Relaxed structures from a DFT study of B on Al's site in In3AlAs4 (P-43m)

They can include metastable forms and reference structures, such as a clean host or a free molecule. Learned potentials proposed many of the starting structures, and made any amorphous part.

A periodic cell (Al5As24BIn18, charge -4), relaxed in DD-RSH-CAM:
48
Lattice="-5.9727 -5.9727 5.9727 -5.9727 5.9727 5.9727 -5.9727 0 -11.9455" pbc="T T T"
In -8.77 0.042 -9.097
As -7.153 1.548 -7.591
As -10.459 -1.313 -7.446
Al -5.9 0.117 -5.98
In -8.845 2.865 -6.041
In -9.351 -2.894 -5.579
As -10.91 -5.11 -4.953
As -7.364 -1.321 -4.599
As -10.48 1.447 -4.497
In -11.513 -2.872 -3.404
In -6.023 -2.898 -2.994
In -8.938 -0.016 -2.94
In -12.009 2.893 -2.87
In -2.823 0.051 -2.822
As -7.543 -4.484 -1.513
As -4.531 -1.427 -1.418
As -10.603 -1.323 -1.366
As -7.366 1.482 -1.436
As -10.517 4.558 -1.426
As -13.599 1.542 -1.25
In -8.969 -2.852 0.007
Al -12.045 0.1 0.022
Al -5.879 0.095 -0.003
In -8.965 3.005 0.001
As -4.309 1.543 1.234
As -13.396 -1.429 1.427
As -7.325 -1.332 1.386
As -10.56 1.489 1.449
As -7.41 4.556 1.428
As -10.396 -4.492 1.52
In -15.108 0.056 2.82
In -5.903 2.888 2.854
In -11.906 -2.9 3.005
In -8.992 -0.015 2.951
In -6.373 -2.889 3.392
As -7.432 1.449 4.491
As -10.574 -1.312 4.606
As -4.651 4.347 4.647
As -7.013 -5.115 4.944
In -8.555 -2.875 5.545
Al -12.039 0.124 5.979
Al -5.974 0.052 5.973
In -9.064 2.869 6.031
B -5.968 5.294 5.959
As -7.289 4.357 7.287
As -7.454 -1.317 7.443
As -10.755 1.544 7.578
In -9.137 0.03 9.081

A periodic cell (Al5As24BIn18, charge -3, net moment 1 μB), relaxed in DD-RSH-CAM:
48
Lattice="-5.9727 -5.9727 5.9727 -5.9727 5.9727 5.9727 -5.9727 0 -11.9455" pbc="T T T"
In -8.859 -0.024 -8.956
As -7.37 1.563 -7.459
As -10.366 -1.497 -7.286
Al -11.933 -0.055 -5.962
Al -5.994 0.079 -6.013
In -9.018 3.053 -5.982
In -9.065 -3.244 -5.553
As -11.063 -5.033 -5.078
As -7.382 -1.358 -4.573
As -10.516 1.434 -4.533
As -13.271 -1.503 -4.418
In -11.502 -3.202 -3.103
In -6.031 -2.942 -2.976
In -8.935 0.012 -2.963
In -3.064 -0.01 -3.045
In -11.957 3.076 -3.049
In -14.913 -0.033 -2.875
As -10.498 4.698 -1.535
As -10.519 -1.352 -1.372
As -4.56 -1.441 -1.406
As -13.399 1.549 -1.398
As -7.383 1.463 -1.399
In -9.045 3.045 -0.086
In -8.897 -2.93 -0.023
Al -5.962 -0.012 0.039
Al -11.975 0.069 0.004
As -10.533 -4.451 1.393
As -4.508 1.399 1.445
As -10.528 1.477 1.449
As -7.442 4.52 1.396
As -7.317 -1.485 1.519
As -13.473 -1.297 1.456
In -15.138 0.461 2.752
In -12.004 -2.903 2.957
In -8.975 -0.035 2.967
In -5.991 2.954 2.953
In -5.891 -3.066 3.166
As -7.41 1.378 4.531
As -7.359 -4.818 4.575
As -10.455 -1.504 4.588
As -13.354 1.394 4.557
As -4.792 4.594 4.595
B -6.25 5.704 5.698
In -8.796 -3.073 6.027
Al -11.915 -0.029 5.99
In -8.988 2.918 5.979
As -7.362 4.59 7.156
As -10.505 1.37 7.465

A periodic cell (Al5As24BIn18, charge -1, net moment 1 μB), relaxed in DD-RSH-CAM:
48
Lattice="-5.9727 -5.9727 5.9727 -5.9727 5.9727 5.9727 -5.9727 0 -11.9455" pbc="T T T"
In -8.879 0.007 -9.014
As -7.433 1.478 -7.379
In -9.055 -3.079 -5.982
In -9.054 3.05 -5.983
Al -6.02 -0.009 -5.95
As -10.738 -4.732 -4.734
As -7.466 -1.495 -4.561
As -10.53 1.417 -4.538
As -4.537 1.397 -4.501
In -11.971 3.057 -3.062
In -11.917 -3.046 -3.045
In -8.973 -0.029 -2.979
In -5.997 2.983 -2.994
In -2.923 -0.012 -2.932
As -13.392 1.452 -1.487
As -10.54 -1.46 -1.432
As -4.556 -1.427 -1.427
As -7.407 1.401 -1.418
As -10.544 4.553 -1.429
In -8.974 -3.031 -0.014
Al -11.97 0.01 -0.043
Al -5.978 -0.027 0.033
B -0.027 -0.01 -0.024
In -8.972 2.982 -0.009
As -1.266 -1.249 1.226
As -7.406 -1.497 1.449
As -13.399 -1.412 1.41
As -10.528 1.404 1.41
As -4.553 1.417 1.447
As -7.393 4.542 1.416
In -15.029 0.02 2.911
In -5.97 -3.057 3.045
In -8.965 -0.026 2.971
In -11.943 2.978 2.971
In -5.92 3.055 3.017
As -4.512 -1.42 4.505
As -13.401 1.395 4.488
As -7.387 1.427 4.503
As -10.479 -1.491 4.55
As -7.229 -4.733 4.712
As -4.751 4.728 4.723
Al -11.926 -0.009 5.942
In -8.884 3.043 5.936
In -8.893 -3.075 5.985
Al -5.987 -0.012 5.964
As -7.437 -1.434 7.436
As -10.485 1.468 7.362
In -9.054 -0.017 8.999
